Relaxed structures: amorphous SiO2/HfO2 with an oxide layer of 75% Pa and 25% Zr

Each slab has the added oxide between SiO2 below and HfO2 above. Learned potentials melted, quenched and relaxed it. DFT then relaxed only its middle, for up to 12 steps.

A slab (Hf24O115Pa6Si24Zr2), relaxed in r2SCAN:
171
Lattice="10.5 0 0 0 10.5 0 0 0 30" pbc="T T F"
O 4.544 0.043 5.534
O 7.251 0.693 5.451
O 0.292 7.362 5.482
O 1.915 9.595 5.606
O 9.718 9.804 5.567
O 3.735 7.748 5.676
O 5.562 2.706 5.924
O 0.119 4.393 5.899
Si 5.759 1.071 6.088
Si 0.486 8.895 6.051
Si 3.477 9.357 6.057
Si 8.717 0.44 6.183
O 9.642 1.796 6.181
O 4.323 5.068 6.181
Si 0.344 5.976 6.378
Si 3.5 6.407 6.638
Si 5.507 4.121 6.796
Si 10.071 3.192 6.893
O 6.832 5.11 6.928
O 1.92 6.02 6.856
O 9.479 6.137 7.308
O 5.866 0.78 7.684
O 8.721 3.647 7.658
O 0.529 8.757 7.685
O 3.595 9.379 7.685
O 8.28 10.356 7.654
Si 8.234 5.179 7.795
O 0.654 3.058 8.11
O 4.152 6.838 8.065
O 6.113 8.684 8.07
O 5.189 3.599 8.304
Si 6.819 10.139 8.337
Si 4.563 8.34 8.489
O 0.574 0.648 8.681
Si 0.458 9.596 9.057
O 7.824 5.7 9.224
Si 0.446 2.113 9.384
Si 4.989 3.271 9.848
O 9.573 9.177 9.8
O 6.871 10.305 9.932
O 4.445 8.277 10.095
O 4.215 1.842 10.18
O 9.623 2.635 10.189
O 1.565 9.345 10.271
O 1.625 2.3 10.407
O 3.698 4.16 10.371
Si 7.658 5.999 10.775
Si 3.046 2.737 10.916
O 6.241 3.278 10.893
O 6.09 6.272 11.035
O 8.359 7.359 11.221
Si 9.21 8.688 11.297
Si 5.144 7.558 11.376
O 8.492 4.835 11.522
Si 6.775 10.101 11.536
Si 9.276 3.422 11.584
Si 1.27 9.419 11.901
O 5.995 8.777 12.024
O 8.343 9.879 12.018
O 0.039 8.333 12.147
O 6.114 0.897 12.174
O 0.611 0.327 12.348
O 8.195 2.399 12.299
Si 6.516 2.458 12.322
O 4.088 6.964 12.422
O 3.002 2.845 12.498
O 0.052 3.539 12.556
O 2.463 8.921 12.863
Si 3.061 7.539 13.532
O 5.889 3.024 13.66
O 1.85 6.442 13.707
Pa 9.704 1.153 13.87
Pa 1.931 3.92 13.933
O 7.791 0.596 14.555
O 0.873 2.245 14.722
O 9.05 8.13 14.794
O 3.392 1.76 14.874
O 8.798 2.953 14.851
O 3.806 7.824 14.933
Pa 10.346 6.671 14.967
O 3.514 4.431 15.072
O 0.16 10.432 15.28
O 0.537 4.844 15.401
Pa 4.858 2.824 15.67
O 8.531 5.831 15.817
O 5.586 10.349 15.825
Si 7.117 0.374 16.011
O 6.294 4.139 16.321
Pa 1.61 0.965 16.444
Zr 4.54 8.816 16.517
Pa 8.417 3.76 16.611
Hf 8.231 7.915 16.737
O 2.831 9.787 16.669
O 8.036 9.836 16.76
O 6.926 1.759 16.878
O 6.289 7.55 17.042
O 10.202 7.333 17.082
O 10.126 2.234 17.174
O 3.108 2.213 17.265
O 4.49 8.453 18.659
O 1.278 0.589 18.78
O 8.254 3.211 18.783
O 8.205 5.833 18.771
O 8.353 8.302 18.833
O 4.919 3.157 18.939
O 4.88 0.648 18.967
O 1.364 5.864 19.02
O 4.713 5.94 19.048
O 1.373 8.368 18.997
O 8.328 0.69 19.131
O 1.367 3.05 19.138
Zr 6.426 7.115 19.132
Hf 10.078 1.957 19.227
Hf 10.184 7.199 19.206
Hf 6.572 1.879 19.282
Hf 3.174 2.05 19.307
Hf 2.988 7.168 19.442
Hf 8.291 4.595 20.442
Hf 1.306 4.5 20.513
Hf 4.877 4.514 20.497
O 6.463 8.641 20.48
Hf 8.303 9.736 20.464
Hf 1.306 9.818 20.452
Hf 4.759 9.809 20.453
O 6.64 3.36 20.729
O 9.966 3.427 20.662
O 10.051 8.662 20.662
O 3.155 3.447 20.783
O 3.087 8.633 20.828
O 6.519 0.637 20.948
O 3.033 0.669 20.879
O 10.164 0.664 20.916
O 6.583 5.92 20.897
O 10.012 5.941 20.875
O 3.039 5.916 21.004
O 1.313 4.772 22.604
O 4.812 4.77 22.602
O 8.31 4.773 22.605
O 1.314 10.023 22.601
O 4.811 10.019 22.603
O 8.31 10.022 22.6
O 1.313 2.049 22.797
O 4.811 2.046 22.797
O 8.311 2.049 22.796
O 1.311 7.298 22.795
O 4.811 7.295 22.797
O 8.311 7.297 22.796
Hf 3.061 0.932 23.088
Hf 6.561 0.932 23.087
Hf 10.061 0.935 23.084
Hf 3.06 6.181 23.085
Hf 6.56 6.181 23.088
Hf 10.06 6.183 23.088
Hf 1.313 3.518 24.188
Hf 4.812 3.517 24.186
Hf 8.312 3.517 24.188
Hf 1.312 8.768 24.184
Hf 4.812 8.765 24.186
Hf 8.312 8.768 24.184
O 3.062 2.368 24.615
O 6.562 2.368 24.613
O 10.062 2.369 24.612
O 3.062 4.809 24.559
O 6.559 4.808 24.56
O 10.061 4.811 24.561
O 3.061 7.617 24.61
O 6.562 7.618 24.613
O 10.062 7.62 24.612
O 3.061 10.058 24.56
O 6.562 10.059 24.559
O 10.061 10.061 24.553

A slab (Hf24O115Pa6Si24Zr2), relaxed in r2SCAN:
171
Lattice="10.5 0 0 0 10.5 0 0 0 30" pbc="T T F"
O 6.674 5.241 5.454
O 9.338 4.465 5.595
O 5.724 2.921 5.699
O 8.583 6.984 5.684
O 5.652 0.36 5.828
O 3.814 4.537 5.909
O 0.122 8.522 5.926
O 7.84 9.416 5.922
O 0.932 2.723 5.971
Si 8.158 5.497 6.084
O 5.369 8.294 6.074
O 1.144 0.239 6.169
Si 5.435 4.437 6.153
O 3.397 1.702 6.262
O 3.029 6.829 6.29
Si 9.041 8.372 6.34
Si 5.002 1.686 6.444
Si 0.051 3.935 6.549
Si 6.322 9.556 6.488
Si 1.845 1.586 6.671
O 1.177 5.092 6.771
O 2.973 9.179 6.815
Si 1.333 9.261 6.773
Si 2.759 5.348 6.872
Si 4.019 7.942 6.906
O 5.596 4.886 7.715
O 8.157 5.403 7.711
O 9.838 3.473 7.943
O 5.412 1.902 7.99
O 8.956 8.503 7.962
O 6.14 9.698 8.106
O 1.737 1.59 8.291
O 4.577 7.365 8.343
O 0.969 8.95 8.329
O 3.217 5.222 8.455
Si 8.679 4.283 8.762
Si 4.744 5.787 8.768
O 9.903 0.354 9.024
Si 9.995 9.21 8.974
O 7.448 3.324 9.22
Si 6.252 2.262 9.33
Si 0.751 1.177 9.519
Si 6.382 9.898 9.664
O 6.936 0.903 9.865
O 9.203 4.934 10.137
O 1.749 0.193 10.326
O 5.019 5.509 10.329
O 7.38 8.834 10.337
O 5.248 2.873 10.463
O 9.914 8.617 10.47
O 4.992 9.747 10.466
O 0.273 2.293 10.605
Si 5.218 4.243 11.357
Si 8.584 8.613 11.398
Si 2.073 10.481 11.873
O 6.667 4.556 12.02
Zr 8.484 5.262 11.957
O 8.429 7.196 12.145
Si 4.935 9.988 12.059
O 3.627 0.565 12.216
O 2.141 8.953 12.213
Si 0.285 2.266 12.258
O 8.579 9.753 12.536
O 6.067 0.545 12.613
O 4.187 3.853 12.58
O 1.109 0.94 12.741
O 9.257 2.04 12.831
O 1.006 3.592 12.802
O 4.758 8.678 12.915
O 2.575 6.283 13.241
Zr 4.668 1.958 13.562
O 8.83 4.654 13.806
Hf 3.008 8.084 13.783
Pa 8.065 0.682 13.982
Hf 2.34 4.537 14.009
O 6.474 2.571 14.188
O 6.721 6.33 14.544
O 4.681 0.401 14.807
O 3.017 2.451 14.801
O 1.516 8.949 14.774
O 7.08 9.572 15.133
O 9.676 10.392 15.081
Pa 7.31 4.394 15.155
O 0.911 5.103 15.282
O 3.89 5.092 15.406
Hf 7.739 7.709 15.482
O 9.788 7.884 15.609
O 4.225 8.116 15.586
Si 0.24 9.262 15.676
O 0.756 1.728 15.984
O 8.707 2.76 16.032
Si 2.386 1.737 16.174
O 8.541 5.828 16.403
O 2.882 0.226 16.551
Pa 5.093 10.061 16.573
O 6.278 1.345 16.764
Si 10.099 2.445 16.854
Pa 4.239 6.367 16.911
Pa 0.228 6.081 16.963
O 2.132 6.749 16.97
O 6.325 4.71 17.116
O 6.604 7.632 17.116
O 0.661 9.419 17.225
O 2.743 2.628 17.452
O 0.27 3.764 17.507
O 9.464 1.621 18.15
Pa 7.242 2.446 18.346
O 3.977 8.203 18.27
Hf 7.511 6.196 18.355
O 9.223 7.321 18.385
O 4.369 0.285 18.524
O 3.611 4.902 18.517
Hf 2.225 9.708 18.532
O 8.357 4.414 18.738
Hf 2.003 3.629 18.969
O 0.736 5.392 19.243
O 7.088 0.731 19.297
O 1.317 0.673 19.395
O 5.871 6.263 19.541
O 1.275 8.307 19.612
O 5.786 2.885 19.821
Hf 10.06 1.138 20.133
Hf 9.734 4.446 20.239
Hf 4.677 4.581 20.211
Hf 4.614 7.943 20.214
Hf 9.973 8.004 20.158
Hf 5.277 0.5 20.268
O 0.598 2.947 20.278
O 6.083 9.23 20.408
O 3.258 3.146 20.54
O 9.21 9.782 20.538
O 8.628 2.666 20.644
O 3.517 9.683 20.642
O 8.784 6.276 20.684
O 3.566 6.254 20.78
O 4.661 0.988 22.317
O 9.912 0.996 22.322
O 4.655 4.491 22.312
O 9.906 4.505 22.319
O 4.662 7.986 22.32
O 9.914 8.01 22.329
O 2.131 0.994 22.514
O 7.381 0.995 22.518
O 2.125 4.494 22.505
O 7.378 4.5 22.512
O 2.132 7.997 22.517
O 7.384 7.999 22.524
Hf 3.242 2.745 22.794
Hf 8.491 2.749 22.799
Hf 3.245 6.243 22.795
Hf 8.496 6.249 22.808
Hf 3.247 9.744 22.801
Hf 8.5 9.749 22.813
Hf 0.658 0.998 23.907
Hf 5.907 0.992 23.905
Hf 0.658 4.497 23.902
Hf 5.903 4.493 23.9
Hf 0.663 7.999 23.912
Hf 5.909 7.991 23.909
O 1.801 2.748 24.324
O 4.606 2.744 24.271
O 7.048 2.745 24.324
O 9.857 2.756 24.273
O 1.808 6.243 24.323
O 4.61 6.237 24.274
O 7.053 6.242 24.333
O 9.865 6.253 24.282
O 1.807 9.749 24.329
O 4.612 9.74 24.278
O 7.053 9.745 24.335
O 9.863 9.757 24.293

A slab (Hf24O115Pa6Si24Zr2), relaxed in r2SCAN:
171
Lattice="10.5 0 0 0 10.5 0 0 0 30" pbc="T T F"
O 9.456 5.36 5.403
O 6.75 5.894 5.424
O 4.896 7.964 5.398
O 4.37 0.25 5.699
O 0.571 7.324 5.699
O 1.628 4.806 5.785
O 2.514 9.02 5.8
O 4.18 5.397 5.856
Si 5.356 6.507 6.018
O 3.513 2.834 6.144
Si 0.357 5.767 6.138
Si 4.083 9.208 6.123
O 6.089 2.103 6.165
Si 8.049 5.33 6.229
O 0.042 10.028 6.153
Si 1.043 8.726 6.359
Si 4.574 1.642 6.517
Si 3.06 4.377 6.457
O 7.927 3.803 6.738
O 8.487 1.21 6.934
Si 7.349 2.369 7.146
Si 9.803 0.37 7.357
O 8.207 6.273 7.55
O 5.62 6.753 7.6
O 4.476 9.098 7.704
O 0.142 5.611 7.759
O 1.114 8.47 7.952
O 4.504 1.344 8.121
O 0.369 1.413 8.061
O 2.906 4.525 8.081
Si 4.758 7.742 8.537
O 9.441 9.755 8.486
O 6.78 2.412 8.682
Si 9.351 6.058 8.664
O 3.315 7.041 8.704
Si 0.017 8.71 9.109
Si 3.449 5.494 9.225
Si 5.431 1.777 9.379
O 9.656 7.405 9.478
Si 0.607 1.719 9.648
O 5.043 5.221 9.646
O 9.082 4.901 9.772
O 5.496 0.311 10.036
O 0.637 3.294 9.976
O 5.342 8.208 9.999
O 1.868 0.962 10.354
O 9.787 1.096 10.396
O 0.884 9.079 10.399
O 4.771 2.772 10.482
O 2.947 4.866 10.652
Si 10.106 4.22 10.842
Si 4.512 4.316 10.93
Si 5.049 9.549 10.876
Si 1.879 10.06 11.21
O 7.239 1.603 11.303
O 3.462 9.549 11.319
Si 8.85 1.671 11.547
O 0.321 5.36 11.699
O 9.313 3.184 11.85
O 6.083 9.72 12.197
O 4.94 4.707 12.412
Si 6.971 0.575 12.567
O 8.689 0.463 12.735
O 1.286 10.03 12.713
Si 0.642 5.921 13.196
O 0.55 7.534 13.229
O 8.212 8.306 13.453
O 2.165 5.485 13.617
O 4.542 7.532 13.657
O 3.675 0.578 13.758
O 6.405 1.421 13.782
Zr 9.966 9.145 13.873
O 10.041 5.183 14.141
Pa 4.149 5.413 14.303
Hf 6.513 7.957 14.361
Pa 2.999 9.247 14.362
O 4.327 3.381 14.781
O 6.255 5.965 14.945
Hf 4.875 1.521 15.012
O 5.669 9.681 15.018
O 1.207 10.125 15.279
O 9.058 2.936 15.368
O 8.852 10.189 15.43
Si 9.751 4.403 15.521
O 10.123 7.928 15.632
O 2.557 7.809 15.702
O 0.694 4.09 16.186
O 7.368 8.041 16.266
O 3.709 0.002 16.361
Zr 8.55 1.386 16.455
O 3.088 5.188 16.521
O 8.79 5.299 16.474
O 6.354 1.35 16.614
O 4.932 7.609 16.566
Hf 1.722 0.512 17.045
O 2.65 2.458 17.011
Si 2.066 4.003 16.993
O 6.396 3.956 17.072
Pa 6.864 5.925 17.125
Pa 9.56 8.812 17.235
Pa 5.762 9.621 17.177
O 10.231 0.736 17.275
Pa 3.175 7.23 17.807
O 7.907 10.103 17.987
O 1.325 9.261 18.068
Hf 6.258 2.558 18.525
O 5.022 6.045 18.522
O 8.326 7.194 18.454
O 1.777 4.152 18.59
O 1.452 6.666 18.632
O 8.273 2.077 18.683
O 4.596 8.8 18.726
O 5.178 0.762 18.828
O 1.611 1.08 19.06
O 4.634 3.488 19.162
Hf 2.903 2.619 19.507
O 6.994 4.164 19.761
O 9.686 9.245 19.893
Hf 8.224 0.251 20.026
Hf 1.146 10.056 20.199
O 10.231 4.114 20.284
Hf 4.88 5.202 20.34
Hf 1.292 5.381 20.274
Hf 8.271 7.57 20.372
O 6.885 9.265 20.385
Hf 4.639 10.051 20.402
Hf 8.584 3.239 20.536
O 2.838 9.19 20.493
O 3.259 6.425 20.658
O 9.831 1.335 20.808
O 6.878 1.604 20.789
O 6.584 6.546 20.844
O 10.089 6.71 20.849
O 3.413 1.197 20.86
O 2.834 3.983 20.855
O 1.367 0.009 22.442
O 4.877 0.009 22.443
O 8.368 0.007 22.446
O 1.367 5.259 22.442
O 4.874 5.26 22.444
O 8.367 5.256 22.446
O 1.366 2.532 22.635
O 4.869 2.534 22.637
O 8.366 2.532 22.642
O 1.369 7.784 22.634
O 4.871 7.784 22.638
O 8.369 7.783 22.64
Hf 3.119 1.42 22.926
Hf 6.617 1.417 22.931
Hf 10.116 1.417 22.929
Hf 3.119 6.67 22.926
Hf 6.62 6.667 22.93
Hf 10.118 6.668 22.928
Hf 1.368 4.004 24.024
Hf 4.869 4.003 24.026
Hf 8.367 4.003 24.029
Hf 1.37 9.254 24.024
Hf 4.872 9.254 24.027
Hf 8.37 9.252 24.029
O 3.12 0.046 24.395
O 6.619 0.043 24.405
O 10.119 0.045 24.401
O 3.116 2.856 24.45
O 3.117 5.296 24.396
O 6.618 5.294 24.403
O 10.117 5.295 24.4
O 6.615 2.853 24.456
O 10.119 2.855 24.453
O 3.119 8.106 24.451
O 6.62 8.102 24.456
O 10.121 8.105 24.452

A slab (Hf24O115Pa6Si24Zr2), relaxed in r2SCAN:
171
Lattice="10.5 0 0 0 10.5 0 0 0 30" pbc="T T F"
O 3.771 7.743 5.391
O 9.585 5.311 5.495
O 9.465 2.635 5.617
O 9.933 0.17 5.669
O 1.26 6.575 5.668
O 5.697 9.625 5.672
O 1.648 9.165 5.769
O 7.476 1.032 6.032
O 9.752 8.157 6.048
Si 2.315 7.725 6.087
Si 10.224 6.617 6.233
O 6.062 6.858 6.162
Si 5.131 8.196 6.178
Si 9.016 1.282 6.385
O 4.958 1.707 6.368
Si 9.757 3.975 6.423
Si 0.182 9.459 6.385
Si 6.038 0.501 6.495
O 5.662 4.224 6.737
O 0.708 3.971 7.14
Si 4.71 3.021 7.306
O 3.136 3.356 7.334
Si 5.891 5.716 7.336
O 8.655 4.036 7.611
O 2.402 7.455 7.697
O 4.741 8.423 7.749
O 9.818 6.382 7.804
O 9.345 1.273 8.006
O 0.458 9.829 7.961
O 6.136 0.165 8.054
Si 1.774 3.389 8.205
O 4.539 5.926 8.228
O 7.151 5.95 8.325
Si 8.667 5.42 8.445
Si 3.788 7.325 8.504
O 1.317 1.88 8.636
Si 0.189 0.711 8.795
O 5.104 2.772 8.851
Si 5.661 1.131 9.306
O 1.676 4.318 9.515
O 8.952 5.579 10.025
O 3.667 7.933 10.005
O 4.712 10.498 9.998
O 10.436 0.327 10.319
O 6.854 1.452 10.352
O 9.651 8.286 10.719
Si 4.472 9.087 10.851
Si 1.513 4.779 11.057
Si 9.578 6.676 11.063
O 0.604 6.124 11.206
Si 9.825 9.773 11.383
O 5.747 8.317 11.536
O 3.03 5.008 11.559
O 5.747 5.504 11.605
Si 7.209 1.009 11.884
O 8.422 10.425 11.899
O 4.133 2.11 11.999
O 0.927 3.609 12.046
O 3.583 9.799 12.031
O 8.535 6.657 12.326
Pa 4.643 4.121 12.538
O 5.936 0.302 12.577
O 0.359 9.727 12.624
Si 4.329 0.61 12.658
O 7.445 2.374 12.746
Zr 6.632 6.959 12.735
Si 0.761 3.933 13.641
O 2.032 7.898 13.593
O 1.117 5.494 13.813
O 6.498 5.079 13.947
Si 0.816 8.924 13.944
O 9.737 3.653 14.042
O 3.79 5.826 14.08
O 3.933 0.678 14.198
Si 2.281 6.479 14.34
O 9.991 8.146 14.506
O 1.88 3.175 14.579
O 4.901 3.234 14.634
Pa 7.773 3.251 14.707
O 6.537 7.618 14.757
O 1.303 9.906 15.158
O 6.821 1.35 15.439
Hf 4.83 1.459 15.726
Zr 5.266 5.241 15.665
O 1.937 6.729 15.903
Pa 8.823 7.539 16.141
Si 2.279 3.327 16.169
O 8.991 2.414 16.353
O 6.705 4.064 16.385
O 9.268 5.492 16.424
O 4.315 9.9 16.4
O 3.442 4.467 16.536
Hf 5.744 8.458 16.549
O 2.953 1.884 16.591
O 7.612 9.425 16.616
O 4.493 6.861 16.654
O 1.025 3.869 16.987
Pa 2.148 10.113 17.059
O 7.034 6.743 17.223
Hf 7.683 1.021 17.389
O 10.284 8.307 17.454
Hf 2.688 6.196 17.636
Hf 9.605 3.939 17.671
O 5.677 1.31 17.813
O 0.705 0.901 17.893
O 2.584 8.215 18.153
O 8.144 2.643 18.58
O 5.799 8.515 18.633
O 1.029 6.145 18.925
O 3.139 0.071 18.978
O 4.039 3.323 19.144
O 8.035 0.129 19.158
O 8.547 5.06 19.229
Hf 6.994 6.511 19.247
O 4.176 6.225 19.251
O 0.312 3.507 19.447
Hf 0.011 7.957 19.427
Hf 4.576 1.459 19.53
O 8.368 7.969 19.465
Pa 0.684 1.348 19.995
Pa 4.021 8.464 19.981
O 0.367 9.798 20.048
Hf 7.716 3.404 20.346
O 6.322 4.956 20.414
Hf 7.214 9.422 20.396
Hf 4.308 4.584 20.548
O 5.395 10.263 20.486
Hf 0.646 5.109 20.673
O 6.035 2.326 20.785
O 2.551 1.844 20.851
O 9.913 6.755 20.922
O 6.076 7.592 20.869
O 2.401 7.751 20.868
O 9.332 2.106 20.951
O 2.484 5.035 21.082
O 0.754 3.504 22.506
O 4.259 3.503 22.5
O 7.758 3.504 22.503
O 0.759 8.755 22.516
O 4.261 8.756 22.516
O 7.762 8.758 22.517
O 0.758 0.977 22.703
O 4.258 0.976 22.702
O 7.758 0.977 22.71
O 0.76 6.229 22.703
O 4.26 6.229 22.699
O 7.759 6.231 22.704
Hf 2.508 2.093 22.986
Hf 6.008 2.092 22.988
Hf 9.508 2.095 22.992
Hf 2.51 7.346 22.997
Hf 6.009 7.347 22.996
Hf 9.51 7.347 22.998
Hf 0.758 4.758 24.09
Hf 4.258 4.756 24.084
Hf 7.757 4.756 24.088
Hf 0.758 10.011 24.099
Hf 4.258 10.01 24.099
Hf 7.758 10.009 24.102
O 2.508 0.66 24.52
O 6.005 0.657 24.524
O 9.509 0.659 24.524
O 2.51 3.464 24.455
O 6.007 3.462 24.457
O 9.505 3.464 24.463
O 2.51 5.905 24.517
O 6.006 5.903 24.517
O 9.508 5.904 24.518
O 2.508 8.717 24.47
O 6.01 8.714 24.472
O 9.511 8.716 24.473

A slab (Hf24O115Pa6Si24Zr2), relaxed in r2SCAN:
171
Lattice="10.5 0 0 0 10.5 0 0 0 30" pbc="T T F"
O 0.125 0.099 5.354
O 0.422 7.996 5.412
O 2.744 9.601 5.561
O 8.546 9.056 5.658
O 8.246 1.367 5.779
Si 1.164 9.407 5.82
O 8.871 6.288 5.921
O 7.656 3.997 5.963
Si 9.131 0.048 6.061
Si 9.46 7.758 6.142
O 4.395 0.877 6.511
O 6.388 6.367 6.498
O 4.925 8.612 6.576
Si 7.702 5.45 6.697
Si 3.871 9.848 6.746
Si 7.792 2.586 6.768
O 3.899 6.18 7.218
O 3.931 3.467 7.322
Si 5.206 7.167 7.259
O 6.352 2.299 7.422
O 1.158 9.436 7.431
Si 4.771 2.083 7.554
O 9.299 10.493 7.69
O 9.624 7.905 7.777
O 8.867 2.793 7.979
Si 3.706 4.853 8.154
Si 10.282 9.322 8.238
O 7.91 5.144 8.303
O 3.472 9.816 8.334
O 5.641 7.363 8.824
O 2.251 5.004 8.853
O 4.45 1.598 9.067
Si 8.786 3.986 9.09
O 10.262 4.53 9.186
Si 4.211 0.058 9.536
O 4.729 5.107 9.477
O 0.003 9.276 9.823
Si 1.043 5.162 9.879
O 5.67 10.024 10.005
Si 5.222 6.554 10.161
O 0.758 6.709 10.169
O 8.239 3.411 10.5
O 3.232 10.395 10.806
Si 0.057 8.006 10.852
O 4.071 7.355 11.008
O 7.694 0.861 11.051
O 6.55 6.582 11.147
O 1.267 4.295 11.226
O 9.011 7.668 11.226
Si 6.389 10.435 11.394
Si 8.527 2.188 11.538
O 10.196 2.152 11.761
O 2.555 2.128 11.88
Si 7.573 7.562 11.968
Si 1.151 2.946 12.081
O 1.037 8.363 12.068
O 6.906 9.071 12.114
Si 3.405 0.762 12.162
O 5.159 0.819 12.265
O 5.764 3.853 12.876
O 3.351 5.566 12.88
Pa 3.005 7.771 12.87
O 7.943 2.338 13.033
O 2.651 10.455 13.32
O 7.909 6.939 13.436
Si 4.511 4.649 13.504
O 1.012 3.308 13.657
O 4.533 8.72 14.072
Zr 6.12 2.31 14.239
O 3.878 3.334 14.291
O 8.611 4.498 14.389
O 1.85 8.099 14.511
O 9.915 0.458 14.617
O 5.146 5.682 14.615
Si 8.506 6.091 14.676
Pa 9.581 2.611 14.755
Zr 1.247 10.022 14.872
O 5.259 0.68 15.039
O 7.725 1.786 15.423
O 9.862 6.572 15.394
Si 4.659 9.689 15.383
Hf 2.292 3.503 15.5
O 1.543 1.607 15.598
O 7.35 6.134 15.907
O 0.312 4.043 16.042
Si 5.901 5.311 15.973
O 8.203 8.879 16.02
O 3.15 9.985 16.025
O 5.936 3.676 16.124
O 2.557 5.364 16.371
O 5.506 8.938 16.534
O 0.612 10.031 16.823
Pa 8.835 0.056 16.867
O 3.376 2.645 16.985
O 9.6 2.055 17.138
Pa 0.251 5.806 17.242
O 5.295 6.147 17.213
Hf 2.391 0.819 17.342
Hf 6.938 7.857 17.332
Hf 5.313 2.506 17.922
O 7.12 1.417 18.11
O 9.007 7.079 18.052
Hf 3.45 5.724 18.153
O 1.601 7.139 18.213
O 4.213 0.746 18.295
O 7.677 9.467 18.426
O 7.137 3.865 18.75
O 1.863 4.53 18.706
O 9.866 4.491 18.762
O 4.579 4.176 18.886
Hf 8.895 2.772 18.967
O 3.771 7.455 19.236
O 1.823 0.556 19.289
O 9.284 0.669 19.322
O 6.622 7.437 19.348
Hf 7.116 0.44 19.948
O 5.449 1.985 20.047
Pa 8.829 7.528 20.128
Hf 1.796 7.655 20.183
Hf 3.762 0.708 20.317
O 0.218 8.979 20.337
O 0.054 2.59 20.382
Hf 0.968 4.414 20.415
O 0.151 6.328 20.352
O 5.473 9.873 20.423
Pa 6.115 4.2 20.548
Hf 0.275 0.561 20.579
Hf 5.09 7.89 20.58
O 7.842 2.324 20.84
O 2.963 9.262 20.949
O 2.782 2.307 20.998
O 7.981 5.749 20.968
O 2.502 5.851 20.951
O 5.335 5.92 21.048
O 8.057 9.389 21.009
O 4.229 0.607 22.556
O 9.482 0.609 22.568
O 4.23 4.114 22.561
O 9.481 4.111 22.569
O 4.229 7.607 22.558
O 9.482 7.606 22.568
O 1.7 4.111 22.748
O 1.703 0.607 22.754
O 6.954 0.608 22.758
O 6.955 4.109 22.758
O 1.699 7.605 22.754
O 6.953 7.609 22.761
Hf 2.819 2.36 23.036
Hf 8.072 2.358 23.049
Hf 2.82 5.859 23.041
Hf 2.817 9.356 23.038
Hf 8.072 5.861 23.052
Hf 8.07 9.359 23.05
Hf 0.237 0.607 24.149
Hf 5.48 0.607 24.143
Hf 0.238 4.108 24.15
Hf 5.484 4.109 24.146
Hf 5.479 7.608 24.147
Hf 0.235 7.606 24.152
O 4.187 2.36 24.51
O 9.441 2.358 24.523
O 4.185 5.867 24.519
O 9.439 5.864 24.529
O 4.186 9.36 24.511
O 9.443 9.36 24.521
O 1.384 2.361 24.565
O 6.628 2.358 24.57
O 1.384 5.854 24.572
O 6.627 5.857 24.574
O 1.385 9.355 24.571
O 6.628 9.359 24.574
